Relaxed surfaces of B3O2F5 (Cc)

Miller indices refer to the conventional cell with roughly a = 4.1 Å, b = 24.0 Å, c = 4.6 Å, beta = 90.2°. A slab's termination, or an adsorbate's site, needn't be the most stable one. Unless it was free, the lattice is the bulk crystal's, which may come from another functional.

A (010) slab (6 B, 10 F and 4 O atoms), relaxed in r2SCAN with the first 7 atoms held:
20
Lattice="4.1374 0 0 -0.0025 4.6134 0 0 0 22.8644" pbc="T T F"
B 3.425 1.459 9.676
F 3.939 0.354 10.158
F 2.349 1.986 10.213
F 0.058 2.349 12.445
F 2.12 4.508 12.448
B 0.29 2.702 13.71
B 2.356 4.153 13.707
F 1.857 2.65 6.643
F 0.291 4.301 6.582
B 1.353 3.758 7.129
F 1.929 4.35 8.157
F 4.001 2.061 8.654
O 1.734 2.827 14.042
O 3.802 4.025 14.041
O 1.736 0.52 14.681
O 3.804 1.719 14.676
B 0.29 0.394 15.012
B 2.358 1.846 15.012
F 0.056 0.042 16.274
F 2.129 2.201 16.274

A (010) slab (6 B, 10 F and 4 O atoms), relaxed in r2SCAN:
20
Lattice="4.1374 0 0 -0.0025 4.6134 0 0 0 24.5876" pbc="T T F"
F 1.788 2.103 6.526
B 1.292 1.51 7.584
F 1.814 0.383 8.011
F 0.257 2.032 8.204
F 2.176 2.319 10.381
F 0.099 4.48 10.381
B 2.407 2.674 11.644
B 0.335 4.126 11.641
O 3.851 2.8 11.974
O 1.782 3.998 11.975
O 3.852 0.494 12.613
O 1.783 1.692 12.613
B 2.408 0.367 12.943
B 0.337 1.819 12.947
F 2.177 0.012 14.207
F 0.1 2.174 14.206
F 0.256 4.339 16.383
F 1.813 2.69 16.576
B 1.291 3.816 17.003
F 1.787 4.41 18.061

A (061) slab (24 B, 40 F and 16 O atoms), relaxed in r2SCAN with the first 31 atoms held:
80
Lattice="4.1374 0 0 2.0613 18.2633 0 0 0 26.302" pbc="T T F"
F 4.189 4.663 11.011
F 4.189 17.046 10.997
O 3.803 2.351 11.12
B 0.288 0.973 11.217
F 3.933 14.043 11.428
B 4.424 3.573 11.734
O 1.734 3.257 11.904
F 0.053 0.42 12.403
B 3.419 14.565 12.515
F 2.343 15.314 12.451
F 2.124 6.526 12.61
F 1.866 10.002 12.586
F 1.928 12.277 12.562
B 1.352 11.154 12.941
O 3.802 3.682 13.11
B 2.357 3.371 13.279
F 4.413 11.202 13.692
F 3.996 14.357 13.682
B 2.356 5.967 13.799
O 1.732 4.591 13.89
F 2.126 2.279 14.007
F 4.186 8.16 14.021
O 3.8 5.847 14.13
B 4.423 4.469 14.228
F 3.931 17.539 14.438
B 4.422 7.069 14.744
O 1.731 6.754 14.914
F 4.188 3.917 15.413
F 0.279 0.547 15.461
B 3.417 18.061 15.525
F 1.926 15.773 15.572
F 3.919 13.859 6.539
F 4.207 18.005 6.579
B 4.526 14.852 7.122
O 1.698 14.906 7.274
O 3.781 15.961 7.62
B 4.429 17.336 7.713
F 4.221 1.231 8.037
B 2.35 15.785 8.15
O 5.856 17.184 8.053
F 4.003 10.886 8.469
B 0.287 0.101 8.719
O 3.788 18.019 8.889
F 2.401 15.412 9.442
F 2.42 12.139 9.513
F 2.125 3.031 9.6
F 1.982 6.849 9.648
B 3.466 11.347 9.572
F 2.022 9.119 9.691
O 3.8 0.185 10.097
B 1.466 7.978 10.059
B 4.419 18.133 10.261
F 4 11.05 10.738
B 2.357 2.469 10.785
F 4.518 7.996 10.793
O 1.733 1.094 10.877
F 2.391 9.818 15.471
F 1.853 13.497 15.669
B 5.481 14.667 15.982
O 3.795 7.193 16.121
B 2.353 6.871 16.293
F 4.403 14.731 16.728
F 3.982 17.827 16.694
B 2.353 9.474 16.776
O 1.724 8.075 16.914
F 2.134 5.763 17.008
F 1.812 2.553 17.305
B 4.434 7.934 17.263
O 3.786 9.314 17.293
O 1.703 10.371 17.631
B 4.53 10.436 17.773
F 3.923 11.438 18.336
B 1.281 3.009 18.416
F 4.385 3.821 18.367
F 4.215 7.319 18.427
F 3.937 0.729 18.516
F 5.983 16.717 18.461
B 5.455 17.847 18.869
F 1.793 2.676 19.577
F 4.414 17.836 19.668

A (041) slab (18 B, 30 F and 12 O atoms), relaxed in r2SCAN with the first 20 atoms held:
60
Lattice="4.1374 0 0 2.0637 15.0709 0 0 0 23.1674" pbc="T T F"
O 1.74 3.839 10.238
B 4.434 3.501 10.341
F 4.2 6.725 10.316
F 6.009 14.327 10.659
F 4.202 2.285 10.836
F 3.942 10.136 10.986
O 3.808 4.574 11.184
B 4.432 5.941 11.369
F 4.004 12.37 11.417
B 2.362 4.387 11.49
B 3.428 11.194 11.565
O 1.739 5.757 11.67
B 5.495 14.622 11.828
F 2.356 0.298 11.915
F 2.125 8.044 12.024
F 2.352 11.092 12.31
F 2.126 3.609 12.541
B 2.361 6.832 12.515
O 3.807 6.488 12.619
F 6.072 14.185 12.93
F 3.938 0.124 5.766
B 0.406 0.958 6.562
O 1.714 0.97 6.731
F 4.225 4.15 6.71
F 1.963 11.841 7.132
O 3.797 1.931 7.289
F 4.083 7.654 7.457
B 4.445 3.254 7.676
B 2.366 1.644 7.772
O 1.734 3.031 7.974
F 4.127 9.864 7.976
B 3.569 8.672 8.097
B 5.559 12.071 8.303
F 2.162 5.293 8.445
F 4.512 12.859 8.4
F 2.483 8.539 8.817
B 2.365 4.045 8.873
F 2.422 1.005 8.955
O 3.803 3.669 8.969
F 1.951 11.546 9.388
F 4.464 9.38 13.763
O 1.733 6.679 13.889
B 4.428 6.33 13.993
F 3.888 1.873 14.128
F 4.207 5.105 14.477
F 3.91 12.631 14.465
O 3.799 7.39 14.84
B 4.427 8.788 14.976
F 3.936 14.856 14.955
B 3.383 13.67 15.074
B 2.371 7.183 15.153
B 3.356 2.087 15.31
F 2.325 2.892 15.433
O 1.724 8.532 15.451
F 2.332 13.507 15.843
O 3.778 9.502 15.991
B 2.467 9.538 16.139
F 2.152 6.354 16.176
F 3.864 1.512 16.374
F 1.86 10.415 16.884

A (021) slab (18 B, 30 F and 12 O atoms), relaxed in r2SCAN with the first 24 atoms held:
60
Lattice="4.1374 0 0 2.0662 12.7781 0 0 0 26.7452" pbc="T T F"
B 1.359 3.229 10.866
F 3.941 6.49 10.892
F 1.936 4.398 11.061
F 4.421 2.918 11.551
B 4.429 10.649 11.799
O 5.873 11.002 11.797
F 4.197 9.342 11.927
B 3.427 6.439 12.097
F 2.351 7.13 12.394
F 2.129 0.968 12.696
O 3.803 11.437 12.913
F 4.003 5.705 13.028
B 2.357 11.171 13.153
B 4.427 12.694 13.481
O 5.872 12.432 13.717
F 2.121 10.124 13.939
F 1.871 4.046 14.312
F 4.191 1.745 14.71
O 1.736 0.084 14.835
B 0.29 0.442 14.833
B 1.357 4.895 15.168
F 3.938 8.155 15.194
F 1.933 6.064 15.363
F 4.418 4.584 15.853
F 3.981 9.183 6.212
B 4.555 9.488 7.34
O 1.712 9.333 7.564
F 3.822 6.871 7.806
B 3.214 5.878 8.428
O 3.796 10.108 8.381
F 3.794 4.704 8.522
F 4.234 12.389 8.553
B 2.37 9.659 8.758
F 1.997 6.049 8.869
B 4.443 11.226 9.178
O 5.867 10.91 9.391
F 2.453 8.699 9.698
F 1.85 2.412 9.97
F 0.095 0.142 10.522
O 3.798 11.207 10.536
B 2.362 11.6 10.553
B 4.424 12.32 16.106
O 5.866 12.682 16.107
F 4.205 11.005 16.219
B 3.385 8.04 16.376
F 2.328 8.747 16.696
F 2.398 2.526 16.772
O 1.728 0.31 17.222
F 3.911 7.223 17.269
B 0.301 0.019 17.463
B 2.358 1.609 17.76
O 3.791 1.22 18.142
F 2.151 11.705 18.199
F 1.724 5.258 18.342
O 1.708 1.994 18.939
B 0.399 1.976 19.098
B 1.189 6.091 19.209
F 1.722 7.268 19.418
F 4.278 5.706 19.905
F 3.93 2.577 20.08
